Relaxed structures: P63/mmc MoSe2(0001) on R-3 MgTiO3(0001)

7 cells of MoSe2(0001) on 3 of MgTiO3(0001), with [1-540] along [10-10]; the film is strained by −0.2% and −0.2% in the plane and +0.4% along its normal. The learned potential PET-MAD placed the film on the substrate, for up to three pairs of terminations. DFT then relaxed up to 6 Å on each side of the interface, with the rest of the substrate held and the rest of the film rigid, and the same atoms of each slab alone.

The strained slab of P63/mmc MoSe2(0001) alone (28 Mo and 56 Se atoms), relaxed in r2SCAN+rVV10:
84
Lattice="0 8.7375 0 -7.5669 -4.3688 0 0 0 38.4" pbc="T T F"
Se -6.285 -1.642 7.667
Se -3.042 -1.018 7.667
Se -5.204 1.479 7.667
Se -1.961 2.103 7.667
Se -7.366 3.975 7.667
Se -4.123 4.599 7.667
Se -0.88 5.223 7.667
Mo -4.482 -2.265 9.325
Mo -6.644 0.231 9.325
Mo -3.401 0.855 9.325
Mo -0.158 1.48 9.325
Mo -5.563 3.352 9.325
Mo -2.32 3.976 9.325
Mo -1.239 7.097 9.325
Se -6.285 -1.642 10.984
Se -3.042 -1.018 10.984
Se -5.204 1.479 10.984
Se -1.961 2.103 10.984
Se -7.366 3.975 10.984
Se -4.122 4.599 10.984
Se -0.88 5.223 10.984
Se -4.483 -2.273 14.243
Se -6.645 0.224 14.243
Se -3.402 0.848 14.243
Se -0.159 1.472 14.243
Se -5.564 3.344 14.243
Se -2.321 3.968 14.243
Se -1.24 7.089 14.243
Mo -6.285 -1.649 15.905
Mo -3.042 -1.025 15.905
Mo -5.204 1.472 15.905
Mo -1.961 2.096 15.905
Mo -7.366 3.968 15.905
Mo -4.123 4.592 15.905
Mo -0.88 5.216 15.905
Se -4.483 -2.273 17.568
Se -6.645 0.224 17.568
Se -3.402 0.848 17.568
Se -0.159 1.472 17.568
Se -5.564 3.344 17.568
Se -2.321 3.968 17.568
Se -1.24 7.089 17.568
Se -6.28 -1.642 20.835
Se -3.037 -1.018 20.835
Se -5.199 1.478 20.835
Se -1.956 2.102 20.835
Se -7.361 3.975 20.835
Se -4.118 4.599 20.835
Se -0.875 5.223 20.835
Mo -4.477 -2.267 22.497
Mo -6.639 0.23 22.497
Mo -3.396 0.854 22.497
Mo -0.153 1.478 22.497
Mo -5.558 3.35 22.497
Mo -2.315 3.974 22.497
Mo -1.234 7.095 22.497
Se -6.279 -1.642 24.159
Se -3.036 -1.018 24.159
Se -5.198 1.479 24.159
Se -1.955 2.103 24.159
Se -7.36 3.975 24.159
Se -4.117 4.599 24.159
Se -0.874 5.223 24.159
Se -4.481 -2.268 27.435
Se -6.643 0.228 27.435
Se -3.4 0.852 27.435
Se -0.157 1.476 27.435
Se -5.562 3.349 27.435
Se -2.319 3.973 27.435
Se -1.238 7.093 27.435
Mo -6.284 -1.644 29.087
Mo -3.041 -1.02 29.087
Mo -5.203 1.477 29.087
Mo -1.96 2.101 29.087
Mo -7.365 3.973 29.087
Mo -4.122 4.597 29.087
Mo -0.879 5.221 29.087
Se -4.484 -2.267 30.744
Se -6.645 0.229 30.744
Se -3.402 0.853 30.744
Se -0.16 1.477 30.744
Se -5.564 3.349 30.744
Se -2.321 3.974 30.744
Se -1.24 7.094 30.744
